Relaxed structures from a DFT study of interstitial Cl in amorphous In-Ga-Zn oxide (In:Ga:Zn = 10:1:1)

They can include metastable forms and reference structures, such as a clean host or a free molecule. Learned potentials proposed many of the starting structures, and made any amorphous part.

A periodic cell (ClGa6In60O105Zn6, charge -1), relaxed in r2SCAN:
178
Lattice="13.3636 0 0 0 13.3636 0 0 0 13.3636" pbc="T T T"
O 0.515 1.802 0.037
In 4.198 12.605 0.013
In 6.399 10.037 0.144
O 3.425 8.174 0.247
In 4.28 3.312 0.252
In 10.728 3.697 0.352
Cl 11.154 6.349 0.413
O 0.954 6.129 0.648
In 8.167 6.434 0.615
O 2.265 12.964 0.896
O 11.147 1.617 0.953
O 4.27 5.501 0.962
O 1.431 9.906 0.961
In 7.654 3.314 1.108
O 12.659 4.05 1.181
Zn 8.282 12.664 1.162
O 6.769 8.229 1.277
O 4.595 10.664 1.255
O 2.587 3.057 1.434
O 10.149 9.736 1.432
In 2.71 6.782 1.635
In 12.87 9.45 1.567
O 7.913 1.203 1.787
O 7.436 11.044 1.754
O 4.702 0.093 1.902
O 5.673 2.898 1.878
In 12.973 2.137 2.002
O 7.169 5.162 2.003
O 10.1 12.751 2.012
In 2.754 1.139 2.329
O 9.624 3.399 2.262
In 2.876 10.067 2.417
Zn 5.232 4.722 2.622
In 13.112 5.759 2.603
In 8.305 9.188 2.565
O 8.909 7.133 2.651
O 12.54 7.817 2.689
In 9.865 1.327 2.814
Zn 5.558 7.923 2.811
In 6.165 1.079 2.933
O 12.593 11.055 2.859
O 3.694 8.182 3.02
In 5.625 11.306 2.982
In 10.554 11.084 3.098
O 0.859 1.111 3.288
O 1.714 6.355 3.408
Zn 10.762 7.522 3.367
O 0.483 3.892 3.536
O 11.655 2.151 3.802
O 6.495 9.42 3.837
O 3.666 11.444 3.82
O 11.391 5.749 3.858
In 7.734 5.955 3.942
O 5.616 6.238 3.853
O 1.601 9.463 3.998
O 9.906 9.196 4.078
O 6.707 12.615 4.059
O 4.142 3.837 4.151
In 10.528 3.956 4.206
O 3.466 1.086 4.369
In 2.259 4.58 4.381
In 0.233 10.788 4.61
O 8.51 4.241 4.728
O 9.166 1.224 4.887
O 6.131 1.64 4.912
In 0.141 2.35 4.942
In 2.602 7.898 4.949
Ga 3.058 12.748 4.951
O 10.291 11.644 5.075
Ga 4.517 2.478 5.355
O 1.285 12.366 5.441
In 7.683 2.71 5.836
O 3.157 5.996 5.798
In 5.246 5.731 5.908
O 7.01 6.994 5.927
In 6.321 9.033 5.891
Ga 9.635 13.105 5.913
O 12.423 9.885 5.994
In 10.286 9.697 6.111
In 6.257 12.808 6.053
O 1.365 3.759 6.166
O 11.36 3.769 6.189
O 0.959 7.415 6.278
O 4.18 8.822 6.268
O 5.842 3.746 6.37
O 4.09 12.534 6.467
O 0.007 1.408 6.819
O 8.318 9.166 6.835
Ga 12.894 8.326 6.865
O 8.177 12.59 6.921
O 3.672 2.266 7.02
O 11.165 7.625 6.986
O 6.078 10.808 7.029
O 10.818 0.039 7.319
In 11.204 2.033 7.263
O 9.042 5.427 7.391
In 11.179 5.532 7.429
In 1.623 5.684 7.368
In 0.691 12.696 7.389
O 8.857 2.365 7.526
In 3.939 10.574 7.54
O 6.183 0.903 7.595
In 1.636 2.519 7.908
In 8.094 7.182 7.879
O 5.125 5.736 7.993
O 10.338 10.454 8.137
O 1.868 10.861 8.12
In 4.234 0.5 8.241
In 8.072 10.832 8.161
In 4.735 3.694 8.319
O 13.123 5.188 8.257
O 2.101 0.426 8.517
O 13.08 8.804 8.632
In 7.953 0.806 8.763
O 2.639 4.287 8.776
O 2.414 6.974 8.902
In 8.665 3.976 8.955
In 4.568 7.373 9.076
O 6.563 7.943 9.079
O 11.681 2.275 9.236
O 13.017 12.541 9.163
O 4.165 12.031 9.288
In 10.982 12.183 9.263
In 1.606 8.883 9.414
In 11.172 8.903 9.431
O 3.817 9.322 9.407
O 10.666 4.876 9.483
O 8.969 12.458 9.525
O 6.417 3.434 9.589
O 9.262 8.032 9.556
O 4.127 2.021 9.76
O 7.045 10.557 9.943
O 0.827 2.529 9.952
In 12.597 4.112 10.047
In 2.122 11.991 10.034
O 8.081 5.608 10.105
Zn 13.102 0.883 10.184
O 8.833 2.229 10.218
O 6.705 0.229 10.376
In 2.373 5.541 10.581
Ga 10.545 2.032 10.727
In 5.052 10.703 10.667
O 11.699 7.348 10.827
O 4.444 6.085 10.889
In 9.897 6.31 10.861
In 7.566 8.565 10.866
O 1.045 10.371 10.908
O 11.043 10.501 10.921
O 11.32 0.368 11.083
In 5.79 1.834 11.104
In 2.529 1.961 11.119
In 6.405 4.938 11.076
O 1.415 0.149 11.332
In 7.879 12.08 11.332
O 1.645 7.749 11.378
O 0.445 5.126 11.465
O 11.366 3.319 11.75
O 5.633 8.938 11.829
Zn 12.763 10.747 11.808
O 3.349 11.239 11.876
O 2.79 3.866 12.045
In 13.203 7.08 12.264
O 9.048 7.615 12.337
O 8.271 10.139 12.297
O 5.975 11.833 12.415
O 4.14 1.288 12.47
O 6.11 3.373 12.501
O 6.728 6.402 12.458
In 2.291 9.507 12.48
In 10.204 9.37 12.717
In 4.881 7.085 12.772
O 9.001 13.011 12.788
O 12.378 9.084 12.944
Ga 0.889 0.01 13.139
O 8.84 4.465 13.15
O 12.794 12.214 13.131
In 10.993 13.258 13.185
In 1.071 3.983 13.356

A periodic cell (ClGa6In60O105Zn6, charge -1), relaxed in HSE06:
178
Lattice="13.3636 0 0 0 13.3636 0 0 0 13.3636" pbc="T T T"
O 0.498 1.806 0.034
In 4.202 12.608 0.002
In 6.408 10.042 0.145
In 4.288 3.298 0.241
O 3.414 8.154 0.238
In 10.733 3.684 0.352
Cl 11.16 6.321 0.362
O 0.96 6.106 0.641
In 8.156 6.419 0.621
O 2.27 12.98 0.865
O 11.142 1.612 0.953
O 4.259 5.494 0.971
O 1.446 9.905 0.971
In 7.681 3.307 1.181
O 12.663 4.039 1.179
Zn 8.311 12.659 1.181
O 6.772 8.241 1.286
O 4.603 10.663 1.258
O 2.598 3.025 1.396
O 10.105 9.747 1.438
In 2.707 6.766 1.628
In 12.899 9.434 1.573
O 7.914 1.194 1.822
O 7.427 11.044 1.762
O 4.692 0.119 1.874
O 5.689 2.897 1.865
In 12.963 2.132 1.995
O 7.176 5.159 2.027
O 10.112 12.753 2.05
In 2.754 1.131 2.315
O 9.64 3.373 2.292
In 2.892 10.049 2.419
Zn 5.224 4.716 2.622
In 13.119 5.743 2.595
O 12.533 7.791 2.646
In 8.301 9.184 2.566
O 8.895 7.132 2.657
In 9.875 1.317 2.836
Zn 5.559 7.916 2.822
In 6.148 1.073 2.93
O 12.59 11.009 2.877
O 3.689 8.167 3.014
In 5.628 11.286 2.983
In 10.559 11.074 3.104
O 0.861 1.116 3.262
Zn 10.761 7.514 3.349
O 1.711 6.352 3.398
O 0.503 3.891 3.538
O 11.671 2.158 3.812
O 11.397 5.731 3.823
O 6.497 9.42 3.844
O 3.664 11.444 3.793
In 7.734 5.951 3.945
O 5.632 6.229 3.872
O 1.61 9.462 3.996
O 4.109 3.827 4.134
O 9.905 9.197 4.08
O 6.638 12.623 4.076
In 10.539 3.956 4.215
O 3.463 1.069 4.357
In 2.253 4.6 4.398
In 0.24 10.768 4.617
O 8.529 4.268 4.749
O 9.17 1.225 4.888
O 6.137 1.678 4.891
In 0.173 2.336 4.917
In 2.599 7.903 4.95
Ga 3.065 12.732 4.942
O 10.29 11.642 5.079
Ga 4.514 2.484 5.339
O 1.291 12.339 5.447
In 7.68 2.731 5.822
O 3.156 6.011 5.793
In 5.244 5.752 5.922
In 6.311 9.045 5.89
Ga 9.627 13.106 5.91
O 6.988 7.021 5.951
O 12.423 9.868 5.986
In 10.29 9.704 6.109
In 6.249 12.785 6.069
O 1.367 3.764 6.166
O 11.316 3.788 6.212
O 4.171 8.856 6.243
O 0.975 7.43 6.299
O 5.832 3.768 6.358
O 4.082 12.514 6.465
O 0.017 1.413 6.789
O 8.32 9.183 6.842
Ga 12.894 8.322 6.877
O 8.171 12.573 6.907
O 3.682 2.266 7.008
O 11.176 7.613 6.975
O 6.072 10.797 7.038
O 10.784 0.076 7.322
In 11.223 2.045 7.252
O 9.036 5.466 7.44
In 11.173 5.54 7.45
In 1.627 5.697 7.379
In 0.718 12.696 7.39
O 8.809 2.387 7.522
O 6.173 0.86 7.604
In 3.934 10.567 7.55
In 1.646 2.524 7.891
In 8.097 7.223 7.875
O 5.074 5.746 7.989
O 10.343 10.457 8.137
O 1.878 10.871 8.145
In 4.224 0.492 8.228
In 8.074 10.844 8.159
In 4.737 3.698 8.302
O 13.127 5.196 8.25
O 2.104 0.435 8.502
O 13.079 8.809 8.64
In 7.952 0.82 8.761
O 2.643 4.285 8.763
O 2.404 6.968 8.938
In 8.667 3.991 8.959
In 4.568 7.361 9.112
O 6.573 7.889 9.128
O 12.988 12.561 9.118
O 11.694 2.302 9.218
In 10.969 12.196 9.243
O 4.169 12.03 9.297
In 1.595 8.878 9.441
In 11.176 8.928 9.448
O 3.822 9.31 9.403
O 10.685 4.893 9.49
O 8.96 12.462 9.514
O 6.395 3.458 9.583
O 9.268 8.044 9.56
O 4.123 2.012 9.736
O 0.839 2.533 9.928
O 7.045 10.557 9.934
In 12.609 4.122 10.037
In 2.144 11.982 10.046
Zn 13.106 0.888 10.152
O 8.855 2.242 10.186
O 8.115 5.56 10.183
O 6.745 0.264 10.399
In 2.382 5.505 10.57
Ga 10.559 2.057 10.703
In 5.058 10.689 10.668
O 11.697 7.375 10.836
O 4.433 6.084 10.905
In 9.909 6.336 10.851
In 7.579 8.584 10.868
O 1.048 10.39 10.916
O 11.04 10.503 10.928
O 11.315 0.389 11.061
In 5.769 1.841 11.082
In 2.535 1.957 11.094
In 6.407 4.932 11.094
O 1.422 0.154 11.311
In 7.878 12.086 11.329
O 0.459 5.134 11.446
O 1.619 7.787 11.398
O 11.367 3.326 11.747
O 5.651 8.933 11.838
Zn 12.757 10.746 11.82
O 3.361 11.219 11.877
O 2.776 3.847 12.035
In 13.202 7.075 12.257
O 9.037 7.614 12.347
O 8.27 10.141 12.287
O 4.136 1.274 12.437
O 5.972 11.822 12.404
O 6.071 3.365 12.47
O 6.702 6.364 12.504
In 2.29 9.512 12.491
In 10.191 9.368 12.735
In 4.878 7.086 12.774
O 9.024 12.964 12.796
O 12.358 9.094 12.968
Ga 0.892 0.026 13.119
O 12.789 12.246 13.112
O 8.837 4.434 13.216
In 10.999 13.285 13.153
In 1.077 3.97 13.355
